Relaxed surfaces of YW4C4 (I4/m)

Miller indices refer to the conventional cell with roughly a = 8.4 Å, c = 3.2 Å. A slab's termination, or an adsorbate's site, needn't be the most stable one. Unless it was free, the lattice is the bulk crystal's, which may come from another functional.

A (110) slab (24 C, 24 W and 6 Y atoms), relaxed in r2SCAN:
54
Lattice="6.1317 0 0 -1.6896 6.2118 0 0 0 33.0503" pbc="T T F"
Y 4.18 6.137 7.958
C 3.635 0.942 8.386
C 2.728 4.133 8.463
W 2.333 2.274 9.144
W 1.383 5.408 9.193
C 0.355 1.745 9.501
C -0.563 4.86 9.521
W 4.627 1.277 10.35
W 3.771 4.344 10.363
W 0.248 3.383 10.898
W 1.103 0.312 10.965
C 4.573 2.915 11.717
C 3.717 6.017 11.707
W 2.682 2.393 12.365
W 1.837 5.507 12.362
C 1.851 0.503 12.825
C 1.01 3.61 12.776
Y 5.668 1.543 13.577
Y 4.829 4.647 13.574
C 3.413 2.597 14.321
C 2.568 5.7 14.327
W 2.568 0.701 14.709
W 1.718 3.799 14.684
C 0.741 0.202 15.512
C -0.111 3.306 15.491
W 4.177 2.791 16.228
W 3.333 5.922 16.229
W 0.688 1.867 16.823
W -0.158 4.949 16.821
C 4.123 4.457 17.538
C 4.975 1.353 17.559
W 2.296 3.958 18.341
W 3.146 0.86 18.367
C 1.451 2.061 18.729
C 0.607 5.171 18.724
Y 0.036 0.011 19.476
Y -0.804 3.116 19.473
C 3.014 4.156 20.226
C 3.855 1.049 20.275
W 2.182 2.266 20.686
W 1.338 5.364 20.688
C 0.291 1.744 21.333
C -0.542 4.854 21.343
W 3.761 4.347 22.086
W 4.616 1.276 22.152
W 1.094 0.315 22.687
W 0.237 3.382 22.7
C 4.51 2.914 23.549
C 3.738 6.01 23.529
W 2.531 2.384 23.906
W 1.792 5.462 23.857
C 2.137 0.526 24.587
C 1.23 3.716 24.665
Y -1.005 4.733 25.092

A (110) slab (12 C, 12 W and 3 Y atoms), relaxed in r2SCAN with the first 13 atoms held:
27
Lattice="3.2188 0 0 1.6094 5.9168 0 0 0 32.292" pbc="T T F"
W 1.609 3.252 12.416
C 3.219 1.927 12.808
Y 1.609 0 13.567
C 1.609 3.99 14.325
W 3.219 2.665 14.717
C 3.219 0.758 15.493
W 1.609 4.766 16.232
W 1.609 1.15 16.819
C 3.219 5.158 17.557
W 3.219 3.252 18.333
C 1.609 1.927 18.725
Y 0 0 19.484
C 3.219 3.99 20.242
Y 1.609 5.714 7.91
C 3.219 3.858 8.292
W 1.609 2.834 9.119
C 1.609 0.767 9.5
W 3.218 4.76 10.395
W 3.219 1.168 10.914
C 1.609 5.203 11.728
W 1.609 2.681 20.681
C 1.609 0.76 21.382
W 3.219 4.793 22.104
W 3.219 1.138 22.725
C 1.61 5.165 23.401
W 1.61 3.17 23.833
C 3.219 2.262 24.463

A (130) slab (16 C, 16 W and 4 Y atoms), relaxed in r2SCAN:
36
Lattice="3.2188 0 0 1.6094 13.2303 0 0 0 24.7919" pbc="T T F"
C 3.219 2.781 7.721
W 3.219 0.819 7.887
C 1.609 6.056 8.01
W 3.219 4.768 8.132
Y 3.219 7.984 8.553
C 1.609 10.057 8.592
C 1.609 0.131 8.849
W 3.219 11.232 8.993
W 1.609 2.607 9.21
W 1.609 5.591 10.226
C 1.609 7.7 10.423
W 1.609 9.742 10.859
Y 3.219 0.072 11.03
C 3.219 11.189 10.968
C 1.609 2.041 11.209
W 3.219 3.4 11.508
C 3.219 5.408 11.652
W 3.219 7.434 11.806
W 3.219 11.088 12.986
C 3.219 13.115 13.14
W 1.609 1.892 13.284
C 3.219 3.251 13.583
Y 1.609 5.22 13.762
C 3.219 7.333 13.824
W 1.609 8.781 13.933
C 1.609 10.822 14.369
W 1.609 12.932 14.566
W 3.219 2.685 15.581
W 3.219 7.29 15.799
C 3.219 5.161 15.943
C 1.609 8.466 16.2
Y 3.219 10.539 16.239
W 1.609 0.524 16.66
C 1.609 12.466 16.782
W 1.609 4.473 16.905
C 1.609 2.511 17.07

A (121) slab (40 C, 40 W and 10 Y atoms), relaxed in r2SCAN with the first 24 atoms held:
90
Lattice="7.6367 0 0 -2.035 12.0935 0 0 0 27.5012" pbc="T T F"
W 3.537 4.831 11.573
W 2.519 10.877 11.573
C 1.605 1.727 12.53
C 0.588 7.774 12.53
C -0.588 3.805 12.674
C -1.605 9.852 12.674
W 5.117 0.702 13.631
W 4.1 6.748 13.631
C 3.528 4.785 13.694
C 2.51 10.831 13.694
W 2.926 2.818 13.781
Y 1.017 5.532 13.822
W 1.909 8.864 13.781
Y 0 11.579 13.822
W 0.126 2.201 13.864
W -0.891 8.247 13.864
C 7.161 0.234 13.951
W 5.572 4.316 14.014
C 6.144 6.28 13.951
W 4.554 10.363 14.014
C 3.64 1.213 14.971
C 2.623 7.259 14.971
C 1.447 3.291 15.114
C 0.43 9.338 15.114
C 5.219 2.993 7.73
C 1.857 3.592 8.132
C 0.608 9.617 8.386
C -0.52 5.783 8.605
C -1.523 11.938 8.66
Y 5.671 0.628 8.852
W 6.442 3.851 8.927
Y 4.598 6.63 8.942
C 2.172 7.16 8.946
W 0.09 7.733 8.929
C 3.22 1.184 9.017
W 1.178 1.843 8.966
W 3.695 3.142 8.969
W 1.419 5.262 9.124
W 5.562 9.967 9.069
W 2.475 9.181 9.249
W 0.416 11.436 9.207
C 7.162 2.22 10.107
C 6.161 8.209 10.102
C 5.015 4.329 10.228
C 4.012 10.436 10.19
W 3.066 1.297 11.194
C 1.5 5.279 11.221
W 2.024 7.306 11.166
W -0.137 9.407 11.348
C 0.464 11.39 11.251
Y 7.621 0.006 11.403
W 0.886 3.323 11.359
Y 6.62 6.028 11.415
W 4.655 8.727 11.427
C 5.109 0.744 11.51
W 5.701 2.693 11.457
C 4.094 6.779 11.49
W 7.163 0.197 16.088
C 5.556 4.299 16.138
W 6.11 6.264 16.137
C 4.597 10.312 16.118
W 4.999 2.321 16.208
Y 3.051 5.021 16.244
Y 2.042 11.099 16.21
W 2.14 1.686 16.31
W 1.146 7.694 16.318
W 3.983 8.379 16.264
W -0.053 3.67 16.442
C 0.54 5.699 16.392
C -0.451 11.787 16.391
W -1.007 9.782 16.478
C 5.617 0.593 17.41
C 3.54 2.865 17.507
C 4.608 6.739 17.545
C 2.497 8.995 17.533
W 7.115 1.783 18.356
W 0.592 5.603 18.419
W 6.277 7.947 18.381
W -0.476 11.897 18.424
W 4.168 1.179 18.616
W 2.925 7.182 18.611
W 1.991 3.203 18.692
Y 5.096 4.508 18.713
W 0.971 9.463 18.745
C -1.14 10.001 18.709
Y 4.069 10.594 18.735
C -0.145 3.732 18.751
C 2.553 5.159 18.977
C 0.562 7.501 19.129
C 1.522 11.431 19.122

A (100) slab (24 C, 24 W and 6 Y atoms), relaxed in r2SCAN:
54
Lattice="6.4375 0 0 0 8.3676 0 0 0 27.8514" pbc="T T F"
Y 0.002 0.282 7.863
C 1.563 2.108 8.503
C 4.876 2.106 8.497
W 1.463 5.791 8.888
W 4.977 5.788 8.889
W 3.221 3.039 9.172
W 6.435 3.108 9.258
C 1.605 7.644 9.424
C 4.835 7.641 9.423
C 3.217 5.075 9.697
C 0.003 5.094 10.067
W 1.593 1.035 10.472
W 4.845 1.03 10.476
W 3.221 7.027 10.745
W 0 7.102 10.898
C 3.221 2.369 11.023
C 6.436 2.379 11.092
Y 1.607 4.247 11.835
Y 4.83 4.244 11.836
C 3.219 6.081 12.595
C 6.436 6.118 12.709
W 3.228 1.491 12.869
W 6.428 1.463 12.898
W 1.647 7.316 13.32
W 4.79 7.322 13.328
C 3.231 3.359 13.742
C 6.426 3.354 13.774
C 1.62 0.83 14.077
C 4.816 0.824 14.109
W 3.257 5.229 14.523
W 6.4 5.235 14.531
W 1.619 2.721 14.953
W 4.819 2.693 14.983
C 1.611 6.433 15.143
C 4.828 6.47 15.256
Y 0.002 8.304 16.016
Y 3.217 8.308 16.015
C 1.611 1.805 16.759
C 4.826 1.815 16.828
W 1.609 5.45 16.953
W 4.826 5.525 17.107
W 0.016 3.149 17.38
W 3.202 3.154 17.375
C 1.606 7.458 17.784
C 4.83 7.477 18.155
C 0.005 4.908 18.427
C 3.212 4.91 18.428
W 1.612 1.076 18.593
W 4.826 1.145 18.679
W 0.147 6.761 18.963
W 3.07 6.764 18.962
C 0.047 2.076 19.349
C 3.171 2.078 19.354
Y 1.608 3.902 19.988

A (101) slab (32 C, 32 W and 8 Y atoms), relaxed in r2SCAN:
72
Lattice="6.1317 0 0 -0.8448 12.2343 0 0 0 27.3167" pbc="T T F"
Y 5.983 0.123 7.767
C 3.689 0.953 8.187
C 3.289 7.156 8.438
W 4.106 8.991 8.449
W 4.489 2.805 8.483
C 0.267 2.33 8.771
C -0.139 8.574 8.815
W 2.37 11.375 8.942
W 2.808 5.299 8.966
C 4.635 4.647 9.416
W 2.139 1.729 9.502
C 4.211 10.841 9.469
W 1.644 7.878 9.559
C 0.995 5.929 9.753
C 0.571 12.038 9.764
W 0.327 4.026 10.078
W -0.143 10.157 10.176
Y 4.935 6.865 10.463
Y 5.303 0.796 10.774
W 3.768 3.605 11.139
W 3.335 9.735 11.147
C 2.973 1.782 11.477
C 2.576 7.882 11.473
W 1.97 5.948 11.697
W 1.495 12.105 11.723
C 5.623 3.129 11.855
C 5.166 9.212 11.888
W 1.289 2.477 12.549
C 3.737 5.342 12.453
W 0.857 8.568 12.52
C 3.286 11.472 12.457
C 0.617 0.584 12.842
C 0.225 6.668 12.794
W 5.572 4.819 13.102
W 5.137 10.938 13.127
Y 4.032 7.674 13.577
Y 4.429 1.597 13.74
W 2.889 4.452 14.214
W 2.48 10.568 14.19
C 2.105 2.603 14.523
C 1.713 8.687 14.475
W 1.473 0.703 14.796
W 1.041 6.794 14.768
C 4.725 3.929 14.864
C 4.331 10.033 14.86
C 3.296 0.059 15.429
C 2.839 6.142 15.461
W 0.36 3.323 15.62
W -0.01 9.4 15.594
C 5.885 1.39 15.844
C 5.489 7.489 15.84
W 4.694 5.666 16.178
W 4.282 11.77 16.169
Y 3.159 8.475 16.542
Y 3.527 2.406 16.854
W 1.628 11.349 17.14
W 2.003 5.245 17.238
C 1.335 3.342 17.564
C 0.914 9.467 17.553
W 0.686 1.393 17.758
W 0.191 7.543 17.815
C 3.406 10.664 17.848
C 3.827 4.625 17.901
W 5.654 3.972 18.351
W 5.247 10.13 18.375
C 2.469 0.698 18.501
C 2.063 6.942 18.545
W 3.973 6.466 18.833
W 4.356 0.28 18.868
C 5.172 2.115 18.879
C 4.773 8.318 19.13
Y 2.478 9.148 19.55

A (231) slab (48 C, 48 W and 12 Y atoms), relaxed in r2SCAN:
108
Lattice="6.1317 0 0 -1.9076 19.5244 0 0 0 26.5948" pbc="T T F"
Y 4.169 19.437 7.814
C 1.096 7.497 8.233
C 3.104 17.338 8.215
C 4.783 2.175 8.347
C 0.608 12.09 8.367
W 5.243 8.176 8.547
W 1.09 18.068 8.585
C 2.164 0.401 8.713
C 2.125 4.722 8.653
W 0.292 5.636 8.741
W 2.902 6.678 8.725
C 4.138 14.51 8.669
W 2.347 15.457 8.754
W -1.178 16.482 8.767
C 4.523 10.007 8.854
W 3.956 3.799 9.137
W -0.136 13.688 9.176
Y 2.925 12.074 9.342
Y 0.897 2.481 9.533
W 3.904 1.029 9.772
W -0.031 10.896 9.765
C 5.597 4.556 10.216
C 1.563 14.361 10.239
C 5.733 0.23 10.295
C 1.752 10.026 10.29
W 0.996 8.024 10.374
W 2.998 17.766 10.446
W 3.598 9.153 10.531
W -0.443 18.879 10.564
C 3.216 2.83 10.712
C 2.852 7.179 10.715
C -0.819 12.622 10.724
C -1.258 16.928 10.762
W 4.744 6.39 10.951
W 0.642 16.15 11.01
Y 1.758 4.941 11.408
Y 3.814 14.659 11.406
W 4.879 3.606 11.884
W 0.872 13.37 11.89
C 0.578 2.714 12.101
C 0.252 7.121 12.051
C 2.692 12.474 12.103
C 2.322 16.837 12.108
W 5.866 0.772 12.363
W 2.453 1.91 12.372
W 1.863 10.543 12.362
W 4.553 11.661 12.358
C 3.996 5.355 12.626
C 3.683 9.684 12.595
C -0.07 15.105 12.65
C -0.36 19.442 12.635
W -0.63 8.855 12.934
W 1.446 18.597 12.968
Y 2.566 7.425 13.28
Y -1.517 17.159 13.315
W -0.396 5.988 13.627
W 1.679 15.73 13.66
C 1.119 9.479 13.945
C 1.409 5.143 13.96
C 3.498 14.901 13.999
C 3.185 19.23 13.968
W 0.503 3.151 14.223
W 3.222 4.288 14.232
W 2.628 12.924 14.237
W -0.814 14.042 14.233
C 2.378 2.347 14.494
C 4.859 7.748 14.487
C 4.489 12.11 14.492
C 0.797 17.464 14.544
W 4.21 1.454 14.711
W 0.178 11.214 14.705
Y 1.199 0.119 15.187
Y 3.367 9.926 15.189
W 0.407 8.435 15.585
W 2.437 18.195 15.644
C 2.307 7.657 15.833
C 5.872 2.231 15.883
C 1.868 11.963 15.871
C 4.329 17.406 15.879
W 1.492 5.706 16.03
W 4.183 6.818 16.149
W 3.583 15.432 16.064
W 0.054 16.561 16.221
C 3.356 4.831 16.3
C -0.703 14.559 16.305
C 3.491 0.504 16.379
C -0.514 10.224 16.356
W 5.185 4.031 16.822
W 1.08 13.689 16.83
Y 2.06 2.579 17.062
Y 4.256 12.511 17.253
W 1.186 10.897 17.419
W 5.133 1.261 17.458
C 2.658 14.578 17.741
W 2.227 8.103 17.828
W 4.834 9.127 17.841
C 0.831 0.338 17.942
C 0.793 4.659 17.882
C 3.043 10.075 17.926
W 4.279 17.907 17.87
W 0.757 18.948 17.854
W -0.04 6.516 18.01
W 1.938 16.408 18.048
C 4.305 2.886 18.247
C 0.441 12.494 18.228
C 4.077 7.246 18.38
C -0.047 17.088 18.362
Y 3.012 5.148 18.781

A (121) slab (40 C, 40 W and 10 Y atoms), relaxed in r2SCAN:
90
Lattice="7.6367 0 0 -2.035 12.0935 0 0 0 27.6448" pbc="T T F"
C 5.147 3.159 7.781
C 0.501 9.619 8.525
C -0.457 5.693 8.609
C -1.511 12.01 8.673
Y 5.612 0.639 8.882
Y 4.611 6.546 8.903
C 2.203 7.12 8.931
W 0.1 7.651 8.926
C 3.203 1.311 8.967
W 1.129 1.879 9.044
W 6.504 3.83 8.955
W 5.727 9.967 9.021
W 3.7 3.271 9.091
W 1.556 5.207 9.209
W 2.438 9.162 9.231
W 0.431 11.529 9.198
C 6.15 8.143 10.076
C 4.07 10.393 10.088
C 7.171 2.202 10.207
C 5.084 4.328 10.319
W 3.051 1.315 11.213
C 1.497 5.326 11.25
W 2.017 7.348 11.163
C 0.476 11.414 11.234
W -0.134 9.447 11.272
W 0.942 3.345 11.404
Y -1.01 6.034 11.428
W 4.67 8.711 11.379
Y 5.589 12.087 11.379
C 5.095 0.727 11.489
W 5.741 2.672 11.532
C 4.077 6.805 11.538
W 2.579 10.849 11.49
W 3.549 4.868 11.577
C 0.588 7.824 12.524
C 1.61 1.726 12.592
C -1.594 9.844 12.614
C -0.556 3.859 12.714
W 5.109 0.681 13.618
C 2.495 10.803 13.643
C 3.546 4.846 13.698
W 4.112 6.813 13.721
W 0.053 2.142 13.84
W 2.999 2.876 13.805
Y 1.015 5.533 13.848
W -0.899 8.247 13.837
W 1.916 8.865 13.808
Y 0.003 11.578 13.796
C 7.143 0.172 13.947
W 4.542 10.298 13.924
W 5.58 4.337 14.027
C 6.159 6.309 14.002
C 3.608 1.16 14.931
C 2.611 7.268 15.031
C 1.442 3.292 15.053
C 0.429 9.288 15.121
W 7.14 0.15 16.068
W 4.948 2.346 16.112
C 4.577 10.307 16.107
W 2.111 1.673 16.241
C 5.594 4.291 16.156
W 6.075 6.263 16.154
Y 2.027 11.078 16.217
Y 3.065 5.025 16.265
W 3.984 8.401 16.266
W 0.001 3.703 16.432
C 0.541 5.698 16.411
W 1.151 7.665 16.373
C -0.479 11.785 16.395
W -1 9.763 16.482
C 5.606 0.69 17.325
C 3.518 2.817 17.437
C 4.584 6.718 17.556
C 2.504 8.969 17.569
W 0.586 5.583 18.447
W 6.216 7.95 18.414
W -0.538 11.904 18.436
W 6.99 1.747 18.554
W 1.924 3.139 18.601
W 2.927 7.145 18.624
W 4.185 1.188 18.69
C -0.151 3.708 18.678
W 0.917 9.46 18.718
C -1.186 9.991 18.713
Y 4.043 10.566 18.742
Y 5.077 4.379 18.763
C 2.528 5.101 18.972
C 1.475 11.418 19.035
C 0.517 7.493 19.12
C 5.543 1.86 19.864
